Relaxed structures from a DFT study of an O vacancy holding one H in amorphous In-Zn oxide (In:Zn = 1:2)

They can include metastable forms and reference structures, such as a clean host or a free molecule. Learned potentials proposed many of the starting structures, and made any amorphous part.

A periodic cell (HIn24O83Zn48, charge +1), relaxed in r2SCAN:
156
Lattice="12.459 0 0 0 12.459 0 0 0 12.459" pbc="T T T"
O 5.822 1.446 0.02
Zn 3.533 6.689 0.034
Zn 1.696 4.029 0.145
In 12.32 6.821 0.122
In 5.372 3.6 0.221
O 8.106 12.121 0.159
Zn 1.692 10.838 0.3
Zn 12.008 1.925 0.394
Zn 8.318 2.149 0.367
O 10.187 3.001 0.648
Zn 2.932 1.602 0.71
Zn 4.829 9.466 0.72
O 8.272 6.904 0.807
Zn 8.214 9.035 0.826
O 7.367 3.832 0.978
In 9.245 4.948 0.974
Zn 11.561 9.487 0.998
In 9.986 12.205 1.1
O 5.297 11.316 1.22
O 11.242 5.544 1.305
O 0.047 11.121 1.287
O 1.331 2.516 1.39
Zn 6.747 0.215 1.528
In 6.184 6.791 1.505
O 2.966 9.85 1.458
O 9.691 10.094 1.508
O 0.272 8.074 1.848
O 6.442 8.85 1.781
O 3.915 7.018 1.97
O 11.46 0.958 2.051
O 8.656 1.278 2.195
Zn 2.233 8.225 2.277
O 4.954 3.786 2.421
O 3.54 1.063 2.55
In 3.776 11.451 2.679
In 10.322 2.627 2.774
Zn 6.937 4.106 2.918
Zn 12.105 5.148 2.922
Zn 3.68 5.25 2.886
O 9.11 4.49 3.117
O 1.715 5 3.051
In 0.174 11.964 3.147
O 6.917 6.09 3.31
In 1.541 2.824 3.4
Zn 9.217 10.081 3.377
O 6.394 0.509 3.534
Zn 11.623 8.224 3.597
Zn 6.198 9.313 3.616
O 11.978 3.414 3.829
Zn 8.816 6.471 3.761
O 10.014 11.804 3.828
In 4.906 2.13 3.894
O 9.589 8.232 4.047
H 4.907 10.558 3.997
O 2.17 11.306 4.034
O 12.12 10.051 4.164
In 8.426 0.638 4.275
O 2.052 8.073 4.254
O 11.928 6.475 4.414
O 0.758 1.068 4.484
Zn 1.459 6.188 4.573
O 7.59 10.297 4.553
O 3.074 2.872 4.812
O 4.056 5.757 4.769
O 9.691 2.228 4.897
O 6.642 3.432 4.894
Zn 5.981 6.123 4.982
Zn 3.762 7.73 4.991
O 5.637 8.142 5.016
Zn 1.415 9.785 5.022
Zn 8.616 3.847 5.079
Zn 2.524 0.445 5.209
Zn 11.032 11.145 5.347
In 6.054 11.699 5.424
O 4.57 0.762 5.58
O 8.918 5.707 5.625
In 11.734 2.046 5.729
Zn 8.681 9.045 5.732
Zn 3.413 4.405 6.011
O 7.751 0.222 6.244
In 10.953 5.929 6.185
O 1.769 5.617 6.439
O 11.478 0.049 6.642
O 10.081 10.047 6.642
O 11.443 3.954 6.657
Zn 6.159 3.949 6.852
O 6.141 5.944 6.904
O 3.537 8.424 6.912
O 1.114 9.638 6.948
In 5.657 8.449 7.128
O 5.356 10.637 7.134
O 2.582 12.246 7.085
O 7.796 8.279 7.245
O 0.811 2.158 7.323
Zn 0.908 4.113 7.322
O 11.917 7.393 7.383
In 1.656 7.55 7.385
Zn 3.14 10.389 7.441
O 4.373 3.478 7.474
Zn 0.729 0.128 7.593
In 4.082 1.347 7.574
In 8.064 6.211 7.641
Zn 11.699 9.381 7.556
Zn 7.69 1.57 7.68
O 7.883 3.598 7.927
In 9.73 11.682 7.95
Zn 10.055 3.533 8.056
O 9.933 5.536 8.174
O 9.421 1.171 8.44
O 6.004 1.027 8.592
Zn 6.25 11.532 8.644
O 1.673 4.218 9.144
Zn 11.182 6.704 9.122
Zn 7.985 9.01 9.146
O 11.22 10.601 9.14
O 8.077 10.964 9.128
O 5.862 8.535 9.211
O 3.2 1.694 9.437
O 1.473 7.678 9.409
O 9.746 8.049 9.495
O 3.109 10.577 9.46
O 0.763 0.314 9.57
In 0.661 2.407 9.562
O 11.016 2.96 9.6
In 3.77 3.726 9.744
O 7.38 6.188 9.778
O 3.719 5.796 9.999
Zn 1.732 9.384 10.045
In 7.795 4.118 10.11
Zn 2.635 12.411 10.116
Zn 1.658 5.91 10.198
Zn 4.698 9.733 10.248
Zn 9.92 1.452 10.319
In 5.449 6.802 10.373
Zn 6.291 1.561 10.498
O 5.794 3.537 10.471
Zn 10.99 9.26 10.471
O 12.055 5.959 10.635
O 5.72 11.369 10.613
Zn 12.055 11.713 10.66
O 8.181 2.184 10.867
Zn 11.179 4.236 11.084
Zn 7.638 11.021 11.146
In 8.913 7.155 11.214
O 9.357 5.057 11.277
O 0.545 10.101 11.312
O 7.854 9.051 11.365
O 0.32 3.116 11.53
O 10.911 0.427 11.674
O 4.412 8.35 11.652
O 3.407 3.231 12.025
O 10.82 8.255 12.072
Zn 4.769 12.278 12.056
O 2.806 12.374 12.099
O 5.381 5.798 12.345
O 1.782 5.961 12.289

A periodic cell (HIn24O83Zn48, charge +1), relaxed in HSE06:
156
Lattice="12.459 0 0 0 12.459 0 0 0 12.459" pbc="T T T"
O 5.819 1.451 0.015
Zn 3.538 6.67 0.021
Zn 1.688 4.013 0.131
In 12.312 6.819 0.13
In 5.371 3.6 0.216
O 8.098 12.114 0.159
Zn 1.719 10.843 0.303
Zn 11.997 1.915 0.398
Zn 8.299 2.167 0.372
Zn 2.938 1.599 0.716
O 10.177 3 0.658
Zn 4.829 9.438 0.733
O 8.282 6.894 0.808
Zn 8.235 9.019 0.833
O 7.356 3.848 0.978
In 9.244 4.943 0.976
Zn 11.581 9.505 1
In 9.961 12.217 1.097
O 5.297 11.296 1.224
O 11.241 5.531 1.292
O 0.092 11.123 1.305
O 1.328 2.503 1.393
Zn 6.737 0.206 1.528
In 6.194 6.78 1.492
O 2.979 9.842 1.472
O 9.699 10.113 1.511
O 6.448 8.826 1.784
O 0.266 8.07 1.85
O 3.915 7.002 1.952
O 11.437 0.937 2.054
O 8.651 1.282 2.192
Zn 2.233 8.215 2.28
O 4.947 3.772 2.414
O 3.56 1.037 2.542
In 3.783 11.438 2.681
In 10.316 2.616 2.768
Zn 6.923 4.109 2.915
Zn 3.674 5.245 2.886
Zn 12.089 5.153 2.926
O 9.117 4.494 3.104
O 1.704 4.993 3.061
In 0.184 11.971 3.145
O 6.912 6.094 3.3
In 1.516 2.832 3.395
Zn 9.214 10.098 3.382
O 6.394 0.519 3.528
Zn 11.618 8.238 3.604
Zn 6.209 9.29 3.62
O 11.964 3.408 3.814
Zn 8.81 6.48 3.759
In 4.896 2.119 3.875
O 9.978 11.82 3.85
O 9.585 8.247 4.047
H 4.902 10.571 4.008
O 2.173 11.32 4.028
O 12.11 10.081 4.169
In 8.414 0.667 4.273
O 2.057 8.07 4.257
O 11.921 6.481 4.418
O 0.742 1.076 4.478
Zn 1.449 6.189 4.576
O 7.574 10.293 4.561
O 3.063 2.86 4.78
O 4.057 5.75 4.764
O 9.696 2.237 4.888
O 6.651 3.426 4.878
Zn 5.978 6.126 4.979
Zn 3.757 7.71 5.018
O 5.631 8.14 5.03
Zn 1.411 9.789 5.002
Zn 8.62 3.862 5.051
Zn 2.528 0.462 5.197
Zn 11.013 11.18 5.353
In 6.055 11.714 5.413
O 4.577 0.772 5.573
O 8.931 5.719 5.618
In 11.726 2.055 5.728
Zn 8.68 9.066 5.742
Zn 3.42 4.386 5.993
O 7.725 0.251 6.213
In 10.949 5.942 6.181
O 1.78 5.625 6.443
O 11.486 0.067 6.649
O 11.436 3.972 6.646
O 10.094 10.052 6.652
Zn 6.178 3.931 6.847
O 6.165 5.909 6.891
O 3.544 8.426 6.92
O 1.129 9.624 6.934
In 5.658 8.496 7.12
O 5.368 10.657 7.126
O 2.589 12.271 7.078
O 7.785 8.278 7.243
O 0.777 2.185 7.33
Zn 0.902 4.134 7.329
O 11.932 7.383 7.379
In 1.669 7.552 7.385
Zn 3.123 10.402 7.449
O 4.383 3.462 7.456
Zn 11.719 9.372 7.54
Zn 0.742 0.168 7.593
In 4.121 1.341 7.567
In 8.054 6.222 7.631
Zn 7.727 1.546 7.689
O 7.907 3.58 7.946
In 9.767 11.64 7.997
Zn 10.048 3.581 8.052
O 9.919 5.57 8.153
O 9.425 1.098 8.478
O 6.029 1.022 8.588
Zn 6.276 11.534 8.646
Zn 11.176 6.708 9.117
O 8.089 10.933 9.133
O 1.668 4.199 9.158
O 5.848 8.515 9.197
Zn 7.972 8.986 9.158
O 11.254 10.58 9.152
O 3.276 1.679 9.429
O 1.491 7.671 9.398
O 9.743 8.043 9.52
O 3.097 10.575 9.461
O 0.768 0.354 9.577
In 0.603 2.429 9.558
O 10.982 2.979 9.598
In 3.766 3.711 9.743
O 7.372 6.188 9.773
O 3.726 5.77 10.009
Zn 1.723 9.378 10.047
In 7.781 4.126 10.11
Zn 2.639 12.429 10.114
Zn 1.656 5.907 10.204
Zn 4.691 9.722 10.238
Zn 9.903 1.459 10.335
In 5.441 6.792 10.362
Zn 6.287 1.579 10.492
O 5.788 3.548 10.472
Zn 10.986 9.25 10.486
O 12.045 5.97 10.64
O 5.719 11.351 10.607
Zn 12.078 11.722 10.662
O 8.172 2.208 10.872
Zn 11.167 4.251 11.092
In 8.909 7.145 11.22
Zn 7.626 10.999 11.152
O 9.335 5.06 11.281
O 0.556 10.109 11.322
O 7.86 9.032 11.376
O 0.298 3.111 11.528
O 4.415 8.34 11.642
O 10.906 0.415 11.678
O 3.411 3.233 12.033
O 10.828 8.256 12.09
Zn 4.788 12.264 12.062
O 2.826 12.375 12.094
O 5.396 5.798 12.339
O 1.77 5.959 12.29

A periodic cell (In24O84Zn48), relaxed in r2SCAN:
156
Lattice="12.459 0 0 0 12.459 0 0 0 12.459" pbc="T T T"
O 5.793 1.452 0.003
Zn 3.535 6.706 0.026
Zn 1.694 4.047 0.136
In 12.322 6.811 0.127
In 5.363 3.604 0.213
O 8.095 12.159 0.162
Zn 1.647 10.853 0.303
Zn 11.992 1.967 0.389
Zn 8.305 2.115 0.369
Zn 2.908 1.614 0.711
O 10.169 2.988 0.652
Zn 4.813 9.467 0.741
O 8.275 6.887 0.799
Zn 8.204 9.025 0.828
O 7.366 3.812 0.961
In 9.246 4.931 0.971
Zn 11.538 9.466 1.026
In 9.993 12.21 1.089
O 5.263 11.322 1.199
O 11.246 5.527 1.304
O 12.436 11.129 1.268
O 1.315 2.552 1.382
O 2.929 9.858 1.421
Zn 6.704 0.21 1.532
In 6.181 6.788 1.505
O 9.673 10.1 1.499
O 6.449 8.839 1.759
O 0.267 8.064 1.852
O 11.466 0.983 2.032
O 3.918 7.035 1.953
O 8.674 1.258 2.212
Zn 2.23 8.245 2.27
O 4.952 3.81 2.4
O 3.502 1.083 2.545
In 3.735 11.452 2.687
In 10.304 2.619 2.788
Zn 6.936 4.093 2.905
Zn 12.121 5.167 2.93
Zn 3.686 5.27 2.895
O 1.712 5.027 3.022
O 9.09 4.474 3.115
In 0.105 11.98 3.148
O 6.898 6.065 3.304
In 1.532 2.846 3.4
Zn 9.256 10.078 3.377
O 6.367 0.569 3.498
Zn 11.615 8.198 3.609
Zn 6.237 9.315 3.613
O 11.958 3.43 3.826
Zn 8.778 6.47 3.77
O 10.069 11.826 3.824
In 4.876 2.15 3.878
O 9.595 8.205 4.046
O 2.03 11.346 3.964
O 2.105 8.113 4.245
O 12.081 10.021 4.16
O 4.739 10.436 4.171
In 8.396 0.583 4.276
O 11.99 6.476 4.431
O 0.749 1.111 4.496
O 7.661 10.333 4.523
Zn 1.56 6.222 4.562
O 3.094 2.998 4.764
O 4.013 5.871 4.757
O 9.667 2.202 4.912
O 6.622 3.464 4.902
Zn 3.886 7.977 4.892
Zn 5.956 6.09 4.999
Zn 1.404 9.802 4.989
Zn 8.6 3.83 5.08
O 5.805 8.077 5.066
Zn 2.494 0.391 5.188
Zn 11.035 11.129 5.363
In 5.931 11.674 5.383
O 4.493 0.812 5.563
O 8.93 5.692 5.623
In 11.722 2.05 5.731
Zn 8.65 9.069 5.726
Zn 3.445 4.479 6.005
O 7.639 0.226 6.212
In 10.968 5.931 6.169
O 1.773 5.628 6.445
O 11.479 0.043 6.648
O 11.445 3.956 6.656
O 10.074 10.042 6.654
Zn 6.162 3.928 6.87
O 6.146 5.905 6.933
O 3.565 8.46 6.885
O 1.111 9.646 6.92
In 5.682 8.476 7.138
O 2.571 12.238 7.081
O 5.355 10.654 7.201
O 0.81 2.162 7.329
Zn 0.922 4.116 7.307
In 1.687 7.575 7.341
O 7.825 8.285 7.272
O 11.93 7.394 7.37
Zn 3.199 10.404 7.429
O 4.358 3.497 7.474
Zn 11.708 9.374 7.542
Zn 0.728 0.124 7.591
In 4.058 1.366 7.558
In 8.068 6.212 7.632
Zn 7.674 1.553 7.651
O 7.899 3.584 7.931
Zn 10.045 3.545 8.041
In 9.751 11.665 7.978
O 9.939 5.546 8.169
O 9.402 1.154 8.421
O 5.985 1.053 8.591
Zn 6.269 11.562 8.653
O 1.669 4.229 9.14
Zn 11.194 6.719 9.102
O 11.24 10.591 9.139
O 5.874 8.537 9.223
Zn 8.002 9.018 9.164
O 8.088 10.975 9.151
O 3.18 1.705 9.426
O 1.49 7.693 9.372
O 9.771 8.059 9.509
O 3.115 10.589 9.463
O 0.756 0.317 9.567
In 0.663 2.412 9.552
O 11.008 2.956 9.58
In 3.765 3.739 9.734
O 7.394 6.191 9.784
O 3.724 5.809 9.983
Zn 1.735 9.397 10.022
In 7.796 4.119 10.11
Zn 2.63 12.417 10.108
Zn 1.664 5.932 10.175
Zn 4.708 9.742 10.249
Zn 9.903 1.457 10.3
In 5.458 6.804 10.371
Zn 6.276 1.569 10.494
O 5.789 3.552 10.462
Zn 11.034 9.251 10.486
O 12.062 5.978 10.621
O 5.72 11.385 10.619
Zn 12.05 11.72 10.661
O 8.17 2.183 10.861
Zn 11.183 4.254 11.044
In 8.928 7.155 11.216
Zn 7.628 11.031 11.167
O 9.368 5.053 11.271
O 0.533 10.093 11.293
O 7.871 9.06 11.362
O 0.312 3.136 11.513
O 4.42 8.357 11.649
O 10.896 0.434 11.653
O 3.397 3.239 12.01
O 10.82 8.241 12.087
Zn 4.734 12.281 12.051
O 2.767 12.391 12.091
O 5.382 5.8 12.336
O 1.787 5.975 12.268

A periodic cell (HIn24O83Zn48, net moment 1 μB), relaxed in r2SCAN:
156
Lattice="12.459 0 0 0 12.459 0 0 0 12.459" pbc="T T T"
O 5.821 1.45 0
In 12.313 6.825 0.128
O 8.123 12.166 0.124
In 5.368 3.604 0.222
Zn 1.69 4.024 0.178
Zn 8.307 2.124 0.349
Zn 1.674 10.831 0.307
Zn 12.005 1.927 0.393
O 10.165 2.998 0.637
Zn 2.945 1.593 0.704
Zn 4.801 9.459 0.705
O 8.259 6.907 0.807
Zn 8.188 9.032 0.832
O 7.361 3.807 0.986
In 9.218 4.946 0.971
Zn 11.529 9.463 1.023
In 10.007 12.196 1.071
O 12.436 11.123 1.25
O 5.336 11.302 1.187
O 11.216 5.542 1.29
O 1.335 2.488 1.399
Zn 6.757 0.22 1.516
In 6.162 6.79 1.504
O 2.97 9.876 1.461
O 9.662 10.098 1.502
O 6.421 8.847 1.771
O 3.907 7.016 1.919
O 0.273 8.082 1.85
O 11.45 0.97 2.042
O 8.664 1.243 2.202
Zn 2.251 8.248 2.282
O 4.954 3.833 2.416
O 3.652 1.084 2.482
In 3.882 11.46 2.721
In 10.292 2.622 2.77
Zn 6.927 4.132 2.924
Zn 12.071 5.171 2.915
Zn 3.654 5.277 2.872
O 1.691 4.996 3.032
O 9.086 4.493 3.115
In 0.163 11.981 3.121
O 6.919 6.125 3.318
In 1.492 2.842 3.408
Zn 9.247 10.066 3.379
O 6.396 0.488 3.517
Zn 6.187 9.325 3.601
Zn 11.729 8.263 3.67
O 11.932 3.441 3.813
Zn 8.827 6.487 3.767
In 4.91 2.145 3.878
O 2.135 11.476 3.864
O 10.071 11.771 3.853
O 9.627 8.239 4.068
O 2.018 8.053 4.234
O 12.261 10.066 4.23
In 8.435 0.574 4.275
O 11.915 6.473 4.415
O 0.7 1.106 4.506
O 7.593 10.299 4.519
Zn 1.453 6.186 4.566
O 3.053 2.861 4.798
O 4.022 5.778 4.756
O 9.66 2.207 4.892
O 6.622 3.431 4.882
Zn 5.931 6.185 4.959
O 5.579 8.209 5.009
Zn 1.638 9.882 5.045
Zn 8.597 3.835 5.079
Zn 3.693 7.768 5.096
Zn 2.511 0.488 5.186
Zn 11.11 11.111 5.373
In 6.005 11.674 5.41
H 3.309 10.151 5.55
O 4.582 0.792 5.578
O 8.914 5.698 5.618
In 11.691 2.039 5.743
Zn 8.685 9.059 5.73
Zn 3.387 4.414 5.992
O 7.72 0.197 6.233
In 10.943 5.917 6.183
O 1.725 5.587 6.427
O 10.085 10.046 6.646
O 11.466 0.044 6.666
O 11.398 3.94 6.653
Zn 6.135 3.968 6.826
O 6.146 5.96 6.871
O 1.108 9.589 7.008
O 3.581 8.138 7.071
In 5.657 8.432 7.146
O 2.557 12.348 7.076
O 7.802 8.278 7.233
O 5.404 10.618 7.161
Zn 0.88 4.107 7.323
Zn 3.169 10.417 7.276
O 0.756 2.176 7.359
O 11.887 7.365 7.387
In 1.626 7.512 7.431
O 4.352 3.511 7.47
Zn 0.719 0.152 7.607
In 4.07 1.381 7.571
Zn 7.671 1.568 7.646
In 8.061 6.21 7.626
Zn 11.705 9.373 7.561
O 7.853 3.598 7.904
In 9.738 11.692 7.95
Zn 10.033 3.512 8.064
O 9.911 5.516 8.189
O 9.411 1.196 8.412
O 5.995 1.039 8.582
Zn 6.263 11.545 8.643
Zn 11.168 6.689 9.129
Zn 7.998 9.024 9.136
O 11.213 10.611 9.148
O 8.092 10.979 9.134
O 1.658 4.235 9.152
O 5.905 8.553 9.228
O 3.129 10.593 9.344
O 3.204 1.715 9.45
O 1.36 7.683 9.457
O 9.748 8.055 9.499
O 0.765 0.328 9.582
In 0.651 2.419 9.583
O 11.003 2.964 9.617
In 3.75 3.749 9.759
O 7.371 6.193 9.757
Zn 1.741 9.428 9.939
In 7.778 4.126 10.089
O 3.693 5.819 10.067
Zn 2.644 12.404 10.082
Zn 1.617 5.915 10.219
Zn 4.683 9.747 10.203
Zn 9.903 1.451 10.305
In 5.448 6.822 10.361
Zn 6.274 1.571 10.482
O 5.778 3.549 10.464
Zn 11.028 9.252 10.468
O 5.715 11.376 10.606
O 12.015 5.94 10.656
Zn 12.064 11.712 10.665
O 8.168 2.194 10.844
Zn 11.146 4.225 11.114
Zn 7.63 11.026 11.146
In 8.909 7.164 11.213
O 9.322 5.06 11.279
O 0.582 10.11 11.271
O 7.86 9.063 11.372
O 0.314 3.127 11.547
O 4.393 8.366 11.619
O 10.912 0.44 11.654
O 3.4 3.244 12.033
O 10.818 8.256 12.071
Zn 4.758 12.281 12.052
O 2.799 12.367 12.072
O 5.403 5.802 12.325
O 1.762 5.951 12.304
Zn 3.528 6.676 12.439

A periodic cell (HIn24O83Zn48, net moment 1 μB), relaxed in HSE06:
156
Lattice="12.459 0 0 0 12.459 0 0 0 12.459" pbc="T T T"
In 12.306 6.824 0.133
O 8.115 12.154 0.13
In 5.368 3.606 0.218
Zn 1.682 4.008 0.163
Zn 1.695 10.835 0.31
Zn 11.998 1.909 0.398
Zn 8.291 2.147 0.355
O 10.161 3.007 0.639
Zn 2.954 1.592 0.712
Zn 4.795 9.434 0.717
O 8.266 6.902 0.808
Zn 8.202 9.021 0.838
O 7.35 3.826 0.984
In 9.212 4.948 0.974
Zn 11.544 9.48 1.024
In 9.982 12.206 1.075
O 5.33 11.282 1.192
O 11.212 5.537 1.276
O 0.013 11.126 1.267
O 1.335 2.475 1.405
Zn 6.741 0.208 1.516
In 6.168 6.782 1.491
O 2.975 9.867 1.476
O 9.666 10.114 1.507
O 6.423 8.825 1.771
O 3.908 7 1.903
O 0.264 8.076 1.851
O 11.432 0.953 2.046
O 8.667 1.258 2.194
Zn 2.247 8.235 2.284
O 4.947 3.814 2.409
O 3.685 1.061 2.469
In 3.878 11.449 2.722
In 10.292 2.622 2.758
Zn 6.913 4.134 2.921
Zn 12.058 5.187 2.916
Zn 3.651 5.269 2.868
O 1.683 4.991 3.043
O 9.091 4.498 3.101
In 0.176 11.987 3.122
O 6.91 6.125 3.305
In 1.461 2.853 3.404
Zn 9.23 10.082 3.383
O 6.41 0.496 3.514
Zn 6.183 9.305 3.604
Zn 11.726 8.282 3.679
O 11.916 3.448 3.792
Zn 8.815 6.5 3.765
In 4.909 2.13 3.861
O 2.14 11.507 3.866
O 10.032 11.783 3.869
O 9.62 8.256 4.069
O 2.025 8.05 4.236
O 12.257 10.095 4.234
In 8.431 0.609 4.268
O 11.911 6.484 4.42
O 0.67 1.121 4.499
O 7.567 10.29 4.528
Zn 1.445 6.186 4.571
O 4.023 5.757 4.748
O 3.034 2.825 4.772
O 9.669 2.22 4.88
O 6.633 3.42 4.864
Zn 8.603 3.854 5.048
Zn 5.926 6.181 4.958
O 5.578 8.195 5.018
Zn 1.647 9.886 5.038
Zn 3.693 7.741 5.112
Zn 2.516 0.535 5.173
Zn 11.089 11.139 5.371
In 6.024 11.695 5.408
O 4.609 0.802 5.575
O 8.927 5.712 5.609
H 3.337 10.155 5.555
In 11.675 2.044 5.747
Zn 8.679 9.076 5.74
Zn 3.391 4.388 5.974
O 7.721 0.221 6.205
In 10.939 5.931 6.178
O 1.734 5.582 6.43
O 11.386 3.958 6.642
O 11.471 0.054 6.672
O 10.1 10.044 6.654
Zn 6.157 3.946 6.822
O 6.171 5.917 6.855
O 1.126 9.572 7.009
O 3.598 8.087 7.072
In 5.646 8.478 7.134
O 2.562 12.398 7.066
O 7.783 8.278 7.231
O 5.425 10.64 7.152
Zn 0.87 4.124 7.333
Zn 3.145 10.459 7.272
O 0.706 2.202 7.374
O 4.363 3.492 7.449
O 11.906 7.348 7.386
In 1.647 7.508 7.433
Zn 11.724 9.356 7.545
Zn 0.728 0.193 7.609
In 4.121 1.373 7.566
In 8.049 6.223 7.616
Zn 7.719 1.544 7.658
O 7.882 3.578 7.925
In 9.776 11.649 7.987
Zn 10.024 3.567 8.063
O 9.896 5.556 8.165
O 9.425 1.121 8.452
O 6.033 1.032 8.576
Zn 6.294 11.545 8.649
Zn 11.162 6.69 9.127
Zn 7.981 9 9.145
O 8.11 10.949 9.14
O 1.653 4.207 9.171
O 5.887 8.535 9.213
O 11.247 10.592 9.157
O 3.117 10.596 9.338
O 1.38 7.672 9.448
O 3.311 1.689 9.452
O 9.745 8.049 9.522
O 0.77 0.374 9.591
In 0.572 2.445 9.582
O 10.956 2.991 9.625
In 3.743 3.728 9.764
O 7.358 6.192 9.75
Zn 1.729 9.426 9.932
In 7.762 4.135 10.092
O 3.7 5.79 10.073
Zn 2.648 12.425 10.083
Zn 1.613 5.907 10.226
Zn 4.674 9.74 10.19
Zn 9.881 1.456 10.324
In 5.436 6.814 10.349
Zn 6.266 1.59 10.475
O 5.773 3.561 10.466
Zn 11.022 9.245 10.479
O 5.714 11.359 10.601
O 12.004 5.944 10.664
Zn 12.086 11.723 10.664
O 8.156 2.217 10.851
Zn 11.126 4.236 11.145
In 8.901 7.159 11.22
Zn 7.62 11.007 11.152
O 9.294 5.069 11.285
O 0.594 10.121 11.276
O 7.862 9.045 11.381
O 0.29 3.119 11.55
O 4.393 8.358 11.608
O 10.906 0.427 11.662
O 3.404 3.248 12.04
O 10.827 8.26 12.085
Zn 4.774 12.268 12.057
O 2.815 12.368 12.071
O 5.415 5.804 12.319
O 1.75 5.949 12.305
Zn 3.531 6.659 12.426
O 5.818 1.456 12.454

A periodic cell (HIn24O83Zn48, charge -1), relaxed in r2SCAN:
156
Lattice="12.459 0 0 0 12.459 0 0 0 12.459" pbc="T T T"
O 5.765 1.395 0.031
In 12.3 6.75 0.147
Zn 1.687 4.02 0.2
In 5.399 3.573 0.256
Zn 1.478 10.792 0.253
O 8.052 12.014 0.259
Zn 11.985 1.912 0.36
Zn 8.366 2.142 0.4
O 10.223 3.042 0.634
Zn 2.908 1.586 0.693
O 8.243 6.895 0.802
Zn 8.095 9.031 0.788
Zn 4.693 9.457 0.782
O 7.393 3.817 1
In 9.253 4.963 0.999
O 12.109 11.073 1.03
Zn 11.375 9.324 1.086
In 10.002 12.12 1.14
O 5.065 11.329 1.319
O 1.317 2.493 1.39
O 11.256 5.513 1.408
O 2.785 9.752 1.363
Zn 6.637 0.158 1.542
In 6.16 6.783 1.528
O 9.566 9.981 1.538
O 6.364 8.852 1.754
O 3.893 6.982 1.915
O 0.228 8.031 1.854
O 11.491 0.959 2.026
O 8.731 1.301 2.169
Zn 2.196 8.135 2.285
O 5.011 3.789 2.435
O 3.516 1.177 2.608
In 3.337 11.499 2.6
In 10.372 2.626 2.765
In 0.384 11.984 2.825
Zn 3.707 5.217 2.852
Zn 6.957 4.134 2.96
O 1.76 4.916 3.031
Zn 12.225 5.101 2.993
O 9.098 4.485 3.139
In 1.682 2.697 3.408
O 6.881 6.131 3.368
Zn 9.232 10.009 3.413
O 6.441 0.579 3.511
Zn 6.217 9.441 3.567
Zn 11.71 8.165 3.659
O 9.963 11.787 3.742
O 12.082 3.293 3.843
Zn 8.791 6.465 3.812
H 5.173 10.74 3.887
In 4.944 2.137 3.951
O 12.159 10.124 4.02
O 9.68 8.167 4.11
In 8.441 0.653 4.248
O 2.016 8.108 4.264
O 0.949 0.895 4.517
O 12.085 6.428 4.463
Zn 1.779 6.177 4.581
O 7.666 10.231 4.596
O 2.945 10.767 4.645
O 3.905 5.736 4.737
O 9.735 2.213 4.885
O 3.142 2.889 4.884
O 6.677 3.399 4.925
Zn 5.7 6.325 4.905
Zn 3.672 8.809 4.941
O 5.507 8.299 4.98
Zn 8.652 3.816 5.097
Zn 1.262 9.844 5.078
Zn 11.082 11.233 5.222
Zn 2.644 0.231 5.296
In 6.053 11.661 5.385
O 4.623 0.766 5.647
O 8.963 5.672 5.644
In 11.844 2.029 5.675
Zn 8.736 9.021 5.766
Zn 3.431 4.421 6.062
O 7.758 0.209 6.231
In 11.01 5.91 6.171
O 1.779 5.623 6.507
O 11.491 0.075 6.601
O 11.463 3.923 6.643
O 10.121 10.119 6.555
Zn 6.143 4.029 6.786
O 6.122 6.04 6.829
O 3.519 8.536 6.958
O 1.033 9.675 7.002
In 5.657 8.389 7.127
O 5.406 10.618 7.144
O 2.613 12.284 7.226
O 0.845 2.16 7.344
Zn 0.924 4.112 7.334
In 1.64 7.588 7.328
O 7.819 8.263 7.26
O 11.889 7.409 7.383
O 4.408 3.532 7.541
Zn 3.24 10.455 7.477
Zn 0.719 0.124 7.601
In 4.093 1.409 7.609
Zn 7.644 1.601 7.636
In 8.071 6.177 7.611
Zn 11.633 9.402 7.585
O 7.841 3.635 7.916
In 9.694 11.732 7.868
Zn 10.073 3.495 8.027
O 9.942 5.502 8.177
O 9.396 1.233 8.387
O 6.009 1.034 8.616
Zn 6.252 11.538 8.642
Zn 11.181 6.684 9.113
Zn 8.019 9.025 9.138
O 11.12 10.644 9.128
O 8.081 10.99 9.126
O 1.697 4.219 9.166
O 5.866 8.526 9.205
O 1.49 7.651 9.368
O 3.2 1.714 9.485
O 9.786 8.065 9.493
O 3.153 10.588 9.5
O 0.736 0.312 9.579
In 0.678 2.408 9.57
O 11.023 2.952 9.596
In 3.774 3.744 9.812
O 7.394 6.171 9.75
Zn 1.77 9.37 9.959
In 7.793 4.102 10.113
O 3.731 5.815 10.111
Zn 2.609 12.412 10.114
Zn 1.639 5.91 10.196
Zn 9.894 1.454 10.279
Zn 4.736 9.726 10.277
In 5.494 6.814 10.401
Zn 6.277 1.528 10.535
O 5.802 3.516 10.507
Zn 11.081 9.24 10.478
O 12.045 5.929 10.634
O 5.726 11.387 10.64
Zn 11.97 11.731 10.636
O 8.169 2.164 10.901
Zn 11.161 4.205 11.096
Zn 7.646 11.029 11.148
In 8.935 7.154 11.208
O 0.492 10.061 11.154
O 9.347 5.051 11.289
O 7.833 9.031 11.314
O 0.332 3.113 11.53
O 10.836 0.454 11.652
O 4.444 8.341 11.661
O 3.417 3.246 12.066
O 10.796 8.158 12.054
Zn 4.686 12.224 12.075
O 2.712 12.348 12.102
O 5.426 5.774 12.35
O 1.766 5.939 12.294
Zn 3.545 6.638 12.427
